Monoclinic Ni4Sn3Bi from first principles

Ni4Sn3Bi was derived from Ni4Sn3Sb (Pmm2; itself a constructed crystal) by rearranging the Sn and Sb atoms into a pattern of space group Imm2, then replacing Sb by Bi.

We optimised the atoms and lattice with plane-wave PBEsol in VASP, keeping the symmetry. For comparison we relaxed it with the machine-learned potential SevenNet-0 and r2SCAN (VASP).

Computing times, on virtual CPUs of a shared Intel Xeon server
Method | k-points | One run
PBEsol (VASP) | 6×6×11 | 3 min on 2 CPUs
r2SCAN (VASP) | 6×6×11 | 3 min on 16 CPUs
SevenNet-0 | n/a | under 1 s on 1 CPU
One run is the wall time to compute the 8-atom cell from scratch, at fixed geometry with those k-points, plus any analysis of its bands, orbitals and charges, which differs between methods.

The relaxed crystal lies within 0.1 Å of the higher symmetry Imm2. In a test of crystals so near a higher symmetry, about one in twenty had stopped over 1 meV per atom short of its minimum. The properties listed below are for a state with no moment on Ni. The density of states is a broadened average over interpolated bands, and can be 20% or more from the value at the Fermi level itself.

data_Ni4Sn3Bi
_symmetry_space_group_name_H-M 'Cm'
_symmetry_Int_Tables_number 8
_cell_length_a 7.923
_cell_length_b 10.084
_cell_length_c 3.976
_cell_angle_alpha 90
_cell_angle_beta 119.88
_cell_angle_gamma 90
loop_
_atom_site_label
_atom_site_fract_x
_atom_site_fract_y
_atom_site_fract_z
Ni1 0.2544 0.1272 0.0031
Ni2 0.2452 0.3741 0.9934
Sn1 0.4161 0.2498 0.6635
Sn2 0.5838 0 0.3332
Bi1 0.0832 0 0.3331

Property | PBEsol | SevenNet-0 | r2SCAN
Formation energy (eV/atom) | −0.249 | −0.200 | −0.160
Volume per atom (Å³) | 17.21 | 17.92 | 17.51
Bulk modulus (GPa) | n/a | 101 | n/a
Density of states at E_F (states/eV per atom) | 0.50 | n/a | 0.48

It has no band gap in PBEsol, and the states at the Fermi level are mainly Ni d.

At 0 K, SevenNet-0 finds no imaginary vibration in a supercell of 64 atoms.